Relaxed structures from a DFT study of P at the coincidence interface of Ir(111) with O-terminated α-quartz SiO2(0001)

They can include metastable forms and reference structures, such as a clean host or a free molecule. Learned potentials proposed many of the starting structures, and made any amorphous part.

A periodic cell (Ir107P), relaxed in r2SCAN:
108
Lattice="11.5349 0 0 0 11.5349 0 0 0 11.5349" pbc="T T T"
P 7.681 0.428 0.029
Ir 1.922 1.92 0.012
Ir 5.761 1.918 0.01
Ir 9.616 1.915 0.011
Ir 0.015 3.86 0.012
Ir 3.829 3.862 0.011
Ir 7.69 3.856 0.012
Ir 1.921 5.785 0.012
Ir 5.767 5.765 0.011
Ir 9.612 5.764 0.012
Ir 0.004 7.685 0.012
Ir 3.84 7.685 0.011
Ir 7.69 7.705 0.01
Ir 1.922 9.613 0.011
Ir 5.769 9.598 0.01
Ir 9.609 9.599 0.011
Ir 3.857 11.523 0.012
Ir 11.521 11.522 0.01
Ir 3.847 1.924 1.931
Ir 7.69 1.92 1.941
Ir 11.533 1.924 1.931
Ir 1.922 3.84 1.936
Ir 9.616 3.849 1.939
Ir 5.763 3.85 1.939
Ir 0.001 5.765 1.938
Ir 3.845 5.765 1.938
Ir 7.69 5.765 1.934
Ir 1.922 7.691 1.94
Ir 5.765 7.689 1.936
Ir 9.615 7.688 1.937
Ir 3.846 9.611 1.937
Ir 7.691 9.598 1.931
Ir 11.533 9.612 1.936
Ir 1.922 11.533 1.934
Ir 5.781 11.512 1.92
Ir 9.602 11.512 1.923
Ir 7.689 11.523 3.844
Ir 0.004 0 3.861
Ir 3.841 0.001 3.86
Ir 1.922 1.924 3.853
Ir 5.77 1.925 3.855
Ir 9.609 1.924 3.855
Ir -0.001 3.842 3.856
Ir 3.845 3.844 3.857
Ir 7.69 3.862 3.875
Ir 1.921 5.765 3.858
Ir 5.763 5.765 3.857
Ir 9.617 5.765 3.857
Ir 0 7.691 3.857
Ir 3.845 7.69 3.857
Ir 7.69 7.685 3.861
Ir 1.923 9.609 3.858
Ir 5.765 9.611 3.854
Ir 9.614 9.611 3.855
Ir 1.922 0.004 5.779
Ir 5.768 -0.001 5.779
Ir 3.848 1.924 5.779
Ir 7.691 1.919 5.78
Ir 11.531 1.924 5.779
Ir 1.922 3.844 5.779
Ir 5.765 3.84 5.779
Ir 9.614 3.841 5.779
Ir 0.001 5.765 5.778
Ir 3.844 5.765 5.78
Ir 7.69 5.785 5.781
Ir 1.923 7.687 5.779
Ir 5.761 7.69 5.779
Ir 9.618 7.69 5.779
Ir 0.001 9.608 5.779
Ir 3.844 9.609 5.778
Ir 7.689 9.613 5.778
Ir 9.612 11.534 5.779
Ir 0.004 0 7.697
Ir 3.84 0 7.697
Ir 1.922 1.924 7.705
Ir 5.771 1.923 7.704
Ir 9.609 1.923 7.704
Ir -0.001 3.843 7.702
Ir 3.845 3.842 7.702
Ir 7.689 3.86 7.688
Ir 1.923 5.765 7.7
Ir 5.763 5.765 7.7
Ir 9.617 5.765 7.701
Ir 0 7.689 7.701
Ir 3.845 7.691 7.701
Ir 7.69 7.685 7.696
Ir 1.922 9.608 7.7
Ir 5.764 9.612 7.703
Ir 9.615 9.61 7.702
Ir 7.69 11.523 7.715
Ir 3.846 1.923 9.627
Ir 7.69 1.914 9.622
Ir 11.533 1.924 9.627
Ir 1.923 3.84 9.623
Ir 5.762 3.849 9.619
Ir 9.616 3.848 9.62
Ir 0 5.765 9.62
Ir 3.844 5.764 9.62
Ir 7.689 5.764 9.624
Ir 1.922 7.69 9.618
Ir 5.766 7.689 9.622
Ir 9.615 7.689 9.622
Ir 3.846 9.61 9.62
Ir 7.691 9.6 9.627
Ir 11.534 9.61 9.621
Ir 1.922 11.534 9.624
Ir 5.776 11.512 9.633
Ir 9.604 11.51 9.632

A periodic cell (Ir108P), relaxed in r2SCAN:
109
Lattice="11.5349 0 0 0 11.5349 0 0 0 11.5349" pbc="T T T"
Ir 7.688 7.692 0
P 1.921 1.924 1.922
Ir 4.099 1.923 1.922
Ir 7.688 1.924 1.922
Ir 11.277 1.924 1.922
Ir 5.795 3.884 1.922
Ir 9.583 3.884 1.922
Ir 1.921 4.102 1.923
Ir 3.881 5.798 1.923
Ir 7.688 5.772 1.922
Ir 11.495 5.797 1.922
Ir 1.92 7.691 1.922
Ir 5.768 7.691 1.922
Ir 9.607 7.691 1.923
Ir 3.881 9.585 1.922
Ir 7.688 9.61 1.922
Ir 11.496 9.585 1.922
Ir 1.92 11.28 1.921
Ir 5.793 11.499 1.922
Ir 9.581 11.499 1.922
Ir 5.774 5.777 3.848
Ir 9.602 5.777 3.848
Ir 7.688 7.691 3.844
Ir 5.774 9.605 3.848
Ir 9.602 9.604 3.848
Ir 5.795 1.923 3.882
Ir 9.582 1.924 3.882
Ir 3.86 3.863 3.861
Ir 7.688 3.854 3.853
Ir 11.516 3.863 3.862
Ir 1.921 5.797 3.883
Ir 3.851 7.691 3.853
Ir 11.525 7.691 3.853
Ir 1.92 9.585 3.882
Ir 3.858 11.519 3.861
Ir 7.688 11.528 3.853
Ir 11.516 11.519 3.861
Ir 1.922 1.924 4.1
Ir 3.88 1.923 5.796
Ir 7.688 1.923 5.771
Ir 11.496 1.923 5.795
Ir 5.775 3.849 5.776
Ir 1.921 3.884 5.796
Ir 9.602 3.85 5.777
Ir 3.846 5.777 5.776
Ir 7.688 5.771 5.769
Ir 11.528 5.778 5.777
Ir 1.92 7.691 5.771
Ir 5.768 7.691 5.769
Ir 9.608 7.691 5.77
Ir 3.846 9.605 5.777
Ir 7.688 9.611 5.769
Ir 11.53 9.605 5.776
Ir 1.92 11.499 5.796
Ir 5.773 11.533 5.776
Ir 9.601 11.532 5.776
Ir 7.688 0.001 7.689
Ir 1.92 1.924 7.69
Ir 5.768 1.924 7.69
Ir 9.607 1.923 7.689
Ir 7.688 3.846 7.69
Ir 3.852 3.854 7.69
Ir 11.525 3.853 7.69
Ir 1.921 5.772 7.689
Ir 5.767 5.77 7.69
Ir 9.609 5.771 7.69
Ir 3.843 7.69 7.69
Ir 7.688 7.691 7.69
Ir 11.533 7.692 7.69
Ir 1.92 9.61 7.69
Ir 5.767 9.611 7.689
Ir 9.609 9.612 7.689
Ir 3.851 11.529 7.69
Ir 11.525 11.528 7.69
Ir 3.88 1.924 9.584
Ir 7.688 1.924 9.608
Ir 11.496 1.924 9.583
Ir 5.775 3.85 9.603
Ir 9.602 3.849 9.603
Ir 1.921 3.883 9.583
Ir 3.847 5.778 9.603
Ir 7.688 5.771 9.61
Ir 11.529 5.777 9.602
Ir 1.921 7.691 9.609
Ir 5.768 7.691 9.609
Ir 9.608 7.691 9.61
Ir 3.848 9.604 9.603
Ir 7.688 9.612 9.611
Ir 11.53 9.605 9.604
Ir 1.921 11.498 9.584
Ir 5.774 11.532 9.603
Ir 9.601 11.533 9.603
Ir 1.92 1.924 11.279
Ir 5.794 1.923 11.497
Ir 9.581 1.924 11.497
Ir 3.86 3.863 11.518
Ir 7.688 3.854 11.526
Ir 11.518 3.863 11.518
Ir 1.921 5.797 11.497
Ir 5.774 5.778 11.531
Ir 9.602 5.777 11.531
Ir 3.851 7.691 11.527
Ir 11.525 7.691 11.526
Ir 1.92 9.585 11.497
Ir 5.774 9.605 11.531
Ir 9.602 9.605 11.532
Ir 3.86 11.519 11.517
Ir 7.688 11.528 11.526
Ir 11.516 11.519 11.518

A periodic cell (Ir78O48PSi20), relaxed in r2SCAN with the first 25 atoms held:
147
Lattice="9.5154 2.3545 0 -6.7967 7.0634 0 0.8996 0.0481 23.8872" pbc="T T T"
Ir -0.681 1.996 0.01
Ir 1.991 2.03 0.013
Ir 4.711 2.02 0.024
Ir 7.373 2.006 0.012
Ir -2.09 4.313 0.049
Ir -0.788 6.667 0.036
Ir 4.712 6.738 0.035
Ir 0.621 4.396 0.058
Si 3.661 5.939 20.969
Si 1.976 1.242 21.064
Si 6.921 3.018 21.11
Si -1.114 5.531 21.125
O 3.867 4.544 21.793
O -5.101 6.904 21.824
O 6.925 4.425 21.892
O 2.847 6.952 21.947
O -1.066 4.178 21.991
O 1.692 2.418 22.22
O -1.355 6.789 22.16
O 6.952 1.861 22.285
Ir 4.201 4.455 23.779
Ir -5.232 6.776 23.821
Ir 6.935 4.45 23.862
Ir -2.529 6.747 23.866
Ir 2.864 6.812 23.873
Ir 3.322 1.256 2.132
Ir 4.672 3.614 2.111
Ir 7.41 3.61 2.117
Ir -4.828 5.973 2.132
Ir 0.609 5.969 2.122
Ir 3.317 5.96 2.145
Ir 1.976 8.325 2.11
Ir 0.613 1.239 2.191
Ir -0.745 3.597 2.198
Ir 1.988 3.606 2.179
Ir -2.127 5.935 2.199
Ir 6.027 5.939 2.167
Ir -0.757 8.308 2.223
Ir 1.943 0.448 4.366
Ir -2.134 2.811 4.354
Ir 0.595 2.81 4.395
Ir 3.308 2.804 4.354
Ir 6.025 2.808 4.379
Ir 8.745 2.811 4.357
Ir -3.494 5.177 4.379
Ir -0.777 5.168 4.377
Ir 1.954 5.17 4.368
Ir 4.659 5.162 4.375
Ir -2.128 7.522 4.399
Ir 0.591 7.515 4.365
Ir 3.302 7.513 4.38
Ir -0.782 2.033 6.598
Ir 1.941 2.028 6.607
Ir 4.648 2.035 6.59
Ir 7.359 2.038 6.603
Ir -2.147 4.383 6.587
Ir 0.576 4.382 6.607
Ir 3.294 4.388 6.588
Ir 5.998 4.385 6.575
Ir -6.224 6.739 6.578
Ir -3.5 6.741 6.624
Ir -0.789 6.738 6.585
Ir 1.913 6.745 6.577
Ir 4.655 6.74 6.6
Ir 0.557 1.25 8.77
Ir -0.807 3.616 8.779
Ir 1.897 3.601 8.842
Ir 4.632 3.587 8.757
Ir 7.36 3.597 8.792
Ir -4.886 5.947 8.787
Ir 0.542 5.97 8.818
Ir 3.225 5.957 8.791
Ir 6.005 5.961 8.79
Ir 1.88 8.301 8.783
Ir 3.267 1.233 8.858
Ir -2.175 5.977 8.851
Ir -0.818 8.3 8.856
Ir -2.142 2.849 10.931
Ir 3.232 2.81 10.948
Ir 8.703 2.792 10.909
Ir -0.852 5.169 10.945
Ir 4.58 5.198 10.926
Ir 3.252 7.486 10.902
Ir 1.862 0.487 10.968
Ir 0.503 2.836 11.004
Ir 6.022 2.859 11.024
Ir -3.562 5.173 10.986
Ir 1.9 5.153 11.004
Ir 0.538 7.527 11.031
Ir -2.178 7.572 11.073
O 9.908 2.421 12.603
P 5.253 4.137 12.723
O -0.338 2.59 12.888
O -3.86 5.24 12.922
O 1.872 5.089 12.972
O 0.651 7.443 12.997
O -2.248 7.753 13.073
O 4.14 3.352 13.551
Si 0.121 1.27 13.718
O 6.126 5.021 13.711
Si 0.918 6.077 13.824
Si 4.702 1.864 14.138
O -0.458 5.296 14.239
Si 5.65 6.588 14.15
O 1.555 1.573 14.378
O 6.182 2.356 14.527
O 4.191 6.303 14.734
O 8.629 3.094 14.873
O -2.874 4.846 15.243
O 1.646 6.457 15.229
O 3.881 1.537 15.481
Si 7.212 2.888 15.643
Si -1.334 5.202 15.594
Si 2.313 1.269 15.759
Si 3.079 6.092 15.875
O -4.779 6.828 16.238
O 6.849 4.294 16.366
O 3.044 4.582 16.444
O -1.177 6.596 16.383
O -0.949 3.967 16.573
O 7.11 1.763 16.784
O 1.815 2.278 16.905
O 3.426 7.082 17.084
Si -1.989 3.012 17.382
Si -0.458 7.577 17.45
Si 4.002 8.509 17.513
Si 2.46 3.589 17.585
O 9.574 2.367 17.989
O 6.348 6.188 18.125
O 0.724 6.811 18.214
O 1.264 4.265 18.426
O -1.145 2.282 18.528
O 3.683 3.156 18.533
O -1.623 8.045 18.466
O -4.46 6.013 18.727
Si 9.171 3.404 19.145
Si 1.265 5.679 19.198
Si 4.472 2.076 19.423
Si -3.556 4.824 19.35
O 2.806 5.898 19.608
O 0.989 1.587 19.853
O -2.209 5.474 19.953
O 8.233 2.691 20.238
O 5.629 2.873 20.192
O 3.485 1.368 20.491
O 0.357 5.706 20.511
O 5.143 6.454 20.533

A periodic cell (Ir78O48PSi20), relaxed in r2SCAN with the first 25 atoms held:
147
Lattice="9.5154 2.3545 0 -6.7967 7.0634 0 0.8996 0.0481 23.8872" pbc="T T T"
Ir -0.681 1.996 0.01
Ir 1.991 2.03 0.013
Ir 4.711 2.02 0.024
Ir 7.373 2.006 0.012
Ir -2.09 4.313 0.049
Ir -0.788 6.667 0.036
Ir 4.712 6.738 0.035
Ir 0.621 4.396 0.058
Si 3.661 5.939 20.969
Si 1.976 1.242 21.064
Si 6.921 3.018 21.11
Si -1.114 5.531 21.125
O 3.867 4.544 21.793
O -5.101 6.904 21.824
O 6.925 4.425 21.892
O 2.847 6.952 21.947
O -1.066 4.178 21.991
O 1.692 2.418 22.22
O -1.355 6.789 22.16
O 6.952 1.861 22.285
Ir 4.201 4.455 23.779
Ir -5.232 6.776 23.821
Ir 6.935 4.45 23.862
Ir -2.529 6.747 23.866
Ir 2.864 6.812 23.873
Ir 3.342 1.256 2.134
Ir 4.694 3.609 2.121
Ir 7.433 3.611 2.114
Ir -4.812 5.969 2.131
Ir 0.632 5.973 2.122
Ir 3.335 5.962 2.149
Ir 1.993 8.322 2.112
Ir 0.637 1.234 2.192
Ir -0.726 3.589 2.196
Ir 2.012 3.613 2.18
Ir -2.102 5.934 2.207
Ir 6.051 5.942 2.168
Ir -0.731 8.306 2.222
Ir -2.093 2.809 4.355
Ir 0.639 2.811 4.391
Ir 3.355 2.81 4.364
Ir 6.071 2.806 4.383
Ir 8.789 2.814 4.367
Ir -3.446 5.173 4.381
Ir -0.727 5.16 4.373
Ir 1.995 5.167 4.375
Ir 4.705 5.157 4.377
Ir -4.807 7.512 4.367
Ir -2.076 7.521 4.402
Ir 0.637 7.517 4.371
Ir 3.35 7.508 4.394
Ir -0.717 2.021 6.612
Ir 2 2.035 6.596
Ir 4.712 2.028 6.61
Ir 7.433 2.03 6.607
Ir -2.081 4.382 6.602
Ir 0.637 4.39 6.599
Ir 3.365 4.389 6.603
Ir 6.075 4.383 6.587
Ir -6.16 6.727 6.582
Ir -3.446 6.744 6.596
Ir -0.71 6.749 6.602
Ir 1.992 6.737 6.597
Ir 4.71 6.74 6.591
Ir 0.634 1.236 8.781
Ir 3.382 1.262 8.819
Ir -0.736 3.592 8.797
Ir 2.022 3.623 8.818
Ir 4.715 3.595 8.801
Ir 7.459 3.609 8.806
Ir 0.647 5.948 8.843
Ir -4.796 5.964 8.755
Ir -2.071 5.956 8.841
Ir 6.078 5.98 8.758
Ir -0.707 8.278 8.849
Ir 3.36 5.937 8.857
Ir 2.001 8.284 8.865
Ir 1.999 0.488 10.91
Ir 0.725 2.769 10.935
Ir 6.106 2.811 10.921
Ir -3.483 5.254 10.94
Ir 3.39 2.832 11.022
Ir 8.821 2.811 10.963
Ir -0.742 5.191 11.012
Ir 2.039 5.179 11.023
Ir 4.766 5.168 10.963
Ir -2.062 7.543 11.044
Ir 0.644 7.513 11.039
Ir 3.421 7.551 10.985
Ir -2.162 2.807 11.083
P -0.551 3.54 12.527
O 4.866 7.654 12.736
O 5.956 5.257 12.772
O 8.844 2.687 12.898
O 3.596 2.936 12.976
O 1.988 5.169 12.988
O 0.65 7.454 13
O -2.057 7.634 13.017
Si 5.55 6.549 13.749
Si 4.51 1.938 13.866
O -0.738 2.838 13.913
Si 1.103 6.186 13.89
Si -0.3 1.221 14.147
O 1.272 1.272 14.423
O 5.869 2.704 14.363
O -2.715 4.91 14.483
O -0.142 5.374 14.561
O 4.535 5.976 14.838
O 2.018 6.682 15.127
O 3.747 1.53 15.243
O 8.35 3.06 15.381
Si -1.447 5.122 15.481
Si 2.249 1.193 15.705
Si 6.769 2.86 15.699
Si 3.295 6.031 15.867
O -4.683 6.776 16.315
O -1.33 3.793 16.392
O 2.986 4.546 16.407
O -1.555 6.36 16.514
O 6.629 1.541 16.577
O 6.395 4.173 16.576
O 1.776 2.253 16.825
O 3.635 6.974 17.116
Si 7.31 5.237 17.398
Si -0.699 7.375 17.445
Si 2.442 3.535 17.545
Si 4.051 8.454 17.558
O 9.557 2.238 18.01
O 0.627 6.701 18.084
O 6.278 6.134 18.241
O -1.167 2.178 18.4
O 1.272 4.215 18.424
O 3.677 3.072 18.471
O -1.694 7.91 18.588
O -4.459 6.028 18.816
Si 9.169 3.352 19.107
Si 1.248 5.66 19.149
Si 4.464 2.054 19.438
Si -3.57 4.826 19.417
O 2.785 5.913 19.603
O 0.99 1.55 19.825
O -2.21 5.467 19.969
O 8.235 2.698 20.241
O 5.641 2.874 20.16
O 3.488 1.412 20.55
O 0.341 5.718 20.468
O 5.145 6.472 20.613

A periodic cell (Ir78O48PSi20), relaxed in r2SCAN with the first 25 atoms held:
147
Lattice="9.5154 2.3545 0 -6.7967 7.0634 0 0.8996 0.0481 23.8872" pbc="T T T"
Ir -0.681 1.996 0.01
Ir 1.991 2.03 0.013
Ir 4.711 2.02 0.024
Ir 7.373 2.006 0.012
Ir -2.09 4.313 0.049
Ir -0.788 6.667 0.036
Ir 4.712 6.738 0.035
Ir 0.621 4.396 0.058
Si 3.661 5.939 20.969
Si 1.976 1.242 21.064
Si 6.921 3.018 21.11
Si -1.114 5.531 21.125
O 3.867 4.544 21.793
O -5.101 6.904 21.824
O 6.925 4.425 21.892
O 2.847 6.952 21.947
O -1.066 4.178 21.991
O 1.692 2.418 22.22
O -1.355 6.789 22.16
O 6.952 1.861 22.285
Ir 4.201 4.455 23.779
Ir -5.232 6.776 23.821
Ir 6.935 4.45 23.862
Ir -2.529 6.747 23.866
Ir 2.864 6.812 23.873
Ir 3.334 1.25 2.132
Ir 4.683 3.611 2.112
Ir 7.42 3.605 2.118
Ir -4.82 5.968 2.129
Ir 0.62 5.965 2.123
Ir 3.324 5.956 2.143
Ir 1.988 8.316 2.113
Ir 0.624 1.232 2.189
Ir -0.737 3.59 2.2
Ir 2.002 3.603 2.18
Ir -2.113 5.927 2.205
Ir 6.037 5.937 2.171
Ir -0.745 8.303 2.227
Ir -2.113 2.799 4.359
Ir 0.62 2.797 4.391
Ir 3.334 2.793 4.36
Ir 6.047 2.799 4.386
Ir 8.769 2.803 4.357
Ir 4.685 5.147 4.379
Ir -3.47 5.168 4.382
Ir -0.753 5.157 4.377
Ir 1.978 5.154 4.375
Ir -4.832 7.504 4.368
Ir -2.105 7.516 4.405
Ir 0.614 7.51 4.372
Ir 3.331 7.5 4.383
Ir -0.75 2.013 6.604
Ir 1.976 2.017 6.61
Ir 4.681 2.019 6.612
Ir 7.395 2.024 6.612
Ir -2.12 4.362 6.605
Ir 0.619 4.38 6.578
Ir 3.336 4.375 6.6
Ir 6.034 4.372 6.591
Ir -6.187 6.722 6.581
Ir -3.467 6.719 6.62
Ir -0.756 6.724 6.589
Ir 1.949 6.729 6.573
Ir 4.69 6.726 6.597
Ir -0.743 3.606 8.737
Ir 0.607 1.234 8.764
Ir 4.664 3.561 8.803
Ir 7.401 3.582 8.807
Ir -4.839 5.927 8.789
Ir -2.13 5.949 8.844
Ir 0.6 5.945 8.813
Ir 3.282 5.926 8.793
Ir 6.067 5.927 8.839
Ir 1.93 8.275 8.782
Ir 3.318 1.22 8.882
Ir 1.965 3.579 8.856
Ir -0.769 8.28 8.868
Ir 8.792 2.735 10.904
Ir 0.571 2.822 10.943
Ir -0.796 5.151 10.925
Ir 3.305 7.461 10.901
Ir 1.897 0.453 10.968
Ir 3.3 2.787 11.028
Ir 6.088 2.788 11.031
Ir 1.959 5.145 11.02
Ir -3.519 5.181 10.994
Ir 4.617 5.179 10.972
Ir -2.107 7.52 11.046
Ir 0.598 7.497 11.047
Ir -2.031 2.82 11.072
P 5.926 4.451 12.566
O 0.359 0.19 12.675
O -0.572 2.668 12.748
O -3.884 5.325 12.926
O 3.333 2.779 12.996
O 1.723 5.035 12.967
O 0.661 7.445 13.031
O -2.085 7.596 13.008
Si -0.191 1.363 13.697
Si 4.29 1.825 13.886
O 6.251 5.213 13.899
Si 0.825 6.054 13.851
Si 5.579 6.74 14.201
O -0.591 5.351 14.282
O 5.531 2.72 14.469
O 1.007 1.817 14.646
O 8.102 3.137 14.567
O 4.102 6.346 14.66
O 3.536 1.318 15.218
O -3.036 5.035 15.346
O 1.58 6.328 15.265
Si 6.785 2.894 15.483
Si -1.444 5.142 15.639
Si 2.03 1.278 15.765
Si 3.051 6.008 15.832
O -5.113 6.821 16.158
O 3.121 4.47 16.338
O -1.115 3.732 16.369
O 0.077 8.631 16.379
O 6.608 4.143 16.5
O -1.225 6.349 16.66
O 1.876 2.23 17.052
O 3.39 6.954 17.084
Si -2.075 2.878 17.364
Si -0.551 7.584 17.43
Si 3.906 8.416 17.493
Si 2.46 3.639 17.573
O 2.684 9.271 18.08
O 1.237 4.491 18.206
O 6.375 6.134 18.17
O 5.063 1.157 18.327
O 0.679 7.074 18.337
O -1.118 2.204 18.452
O -4.445 5.972 18.611
O 3.593 3.322 18.673
Si 9.173 3.354 19.151
Si 1.246 5.808 19.151
Si -3.554 4.825 19.332
Si 4.423 2.161 19.417
O 2.779 5.944 19.621
O 0.997 1.564 19.834
O -2.236 5.508 19.967
O 5.643 2.87 20.177
O 8.253 2.705 20.289
O 3.484 1.384 20.485
O 0.338 5.665 20.463
O 5.129 6.476 20.519

A periodic cell (Ir78O48PSi20), relaxed in r2SCAN with the first 25 atoms held:
147
Lattice="9.5154 2.3545 0 -6.7967 7.0634 0 0.8996 0.0481 23.8872" pbc="T T T"
Ir -0.681 1.996 0.01
Ir 1.991 2.03 0.013
Ir 4.711 2.02 0.024
Ir 7.373 2.006 0.012
Ir -2.09 4.313 0.049
Ir -0.788 6.667 0.036
Ir 4.712 6.738 0.035
Ir 0.621 4.396 0.058
Si 3.661 5.939 20.969
Si 1.976 1.242 21.064
Si 6.921 3.018 21.11
Si -1.114 5.531 21.125
O 3.867 4.544 21.793
O -5.101 6.904 21.824
O 6.925 4.425 21.892
O 2.847 6.952 21.947
O -1.066 4.178 21.991
O 1.692 2.418 22.22
O -1.355 6.789 22.16
O 6.952 1.861 22.285
Ir 4.201 4.455 23.779
Ir -5.232 6.776 23.821
Ir 6.935 4.45 23.862
Ir -2.529 6.747 23.866
Ir 2.864 6.812 23.873
Ir 3.342 1.25 2.128
Ir 4.691 3.605 2.118
Ir 7.429 3.604 2.11
Ir -4.809 5.968 2.134
Ir 0.632 5.965 2.125
Ir 3.333 5.956 2.146
Ir 1.995 8.316 2.114
Ir 0.637 1.23 2.179
Ir -0.733 3.584 2.191
Ir 2.003 3.604 2.172
Ir -2.102 5.927 2.209
Ir 6.047 5.936 2.169
Ir -0.734 8.302 2.223
Ir -2.097 2.793 4.355
Ir 0.633 2.796 4.385
Ir 3.349 2.799 4.357
Ir 6.067 2.803 4.379
Ir 8.787 2.801 4.354
Ir -0.733 5.149 4.372
Ir 1.998 5.149 4.376
Ir 4.703 5.144 4.377
Ir -3.449 5.158 4.384
Ir -4.815 7.502 4.362
Ir -2.086 7.514 4.394
Ir 0.637 7.511 4.366
Ir 3.354 7.495 4.387
Ir -0.722 2.018 6.592
Ir 1.999 2.017 6.595
Ir 4.702 2.019 6.606
Ir 7.429 2.027 6.598
Ir -2.087 4.356 6.621
Ir 0.639 4.352 6.578
Ir 3.352 4.371 6.597
Ir 6.064 4.372 6.593
Ir -6.156 6.725 6.569
Ir -3.437 6.716 6.601
Ir -0.715 6.718 6.578
Ir 1.996 6.709 6.586
Ir 4.709 6.714 6.601
Ir -4.812 5.937 8.738
Ir 0.646 5.899 8.747
Ir -0.72 8.288 8.745
Ir 0.62 1.239 8.788
Ir 3.354 1.253 8.798
Ir -0.744 3.568 8.813
Ir 4.723 3.567 8.85
Ir 7.445 3.574 8.82
Ir -2.088 5.938 8.812
Ir 6.102 5.913 8.826
Ir 2.019 8.272 8.771
Ir 1.984 3.583 8.886
Ir 3.363 5.894 8.858
Ir 1.998 0.479 10.898
Ir 8.847 2.747 10.915
Ir -3.473 5.243 10.946
Ir -0.742 5.178 10.92
Ir 0.626 7.453 10.874
Ir 3.393 7.51 10.937
Ir 0.579 2.824 11.007
Ir 3.338 2.807 11.016
Ir 6.112 2.767 11.036
Ir 4.777 5.122 10.985
Ir 1.99 5.187 11.028
Ir -2.135 7.489 10.955
Ir -2.1 2.873 11.262
O 4.856 7.689 12.717
P -0.279 8.287 12.685
O 9.313 2.501 12.833
O -0.628 2.751 12.811
O 5.948 5.305 12.824
O 3.258 2.811 13.006
O 1.993 5.53 12.992
O -1.761 7.858 13.241
Si -0.401 1.427 13.786
Si 5.497 6.603 13.762
O 0.589 7.796 13.902
Si 4.214 2.073 14.025
Si 1.062 6.182 14.103
O -0.279 5.312 14.326
O 0.925 1.729 14.635
O 5.38 2.987 14.636
O -2.831 4.986 14.575
O 7.923 3.463 14.816
O 4.432 6.017 14.804
O 3.452 1.331 15.211
Si -1.459 5.149 15.421
O 1.876 6.331 15.469
Si 6.618 3.062 15.667
Si 1.946 1.23 15.761
Si 3.339 5.875 15.966
O -5.081 6.754 16.167
O -1.282 3.803 16.3
O 3.221 4.339 16.444
O -1.386 6.421 16.422
O 6.725 1.676 16.473
O 6.398 4.262 16.713
O 1.801 2.177 17.052
O 3.67 6.857 17.194
Si -2.114 2.966 17.411
Si -0.662 7.53 17.367
Si 3.951 8.4 17.539
Si 2.446 3.539 17.628
O 2.676 9.227 18.066
O 1.234 4.417 18.231
O 6.427 6.268 18.244
O 0.599 6.936 18.188
O -1.058 2.226 18.363
O -1.802 8.079 18.372
O 3.548 3.203 18.74
O -4.441 6.088 18.699
Si 9.184 3.36 19.109
Si 1.227 5.774 19.118
Si -3.57 4.917 19.398
Si 4.427 2.069 19.458
O 2.754 5.945 19.619
O 1.016 1.548 19.807
O -2.259 5.592 20.017
O 5.66 2.813 20.157
O 8.245 2.753 20.253
O 0.321 5.679 20.432
O 5.118 6.502 20.536
O 3.507 1.336 20.56
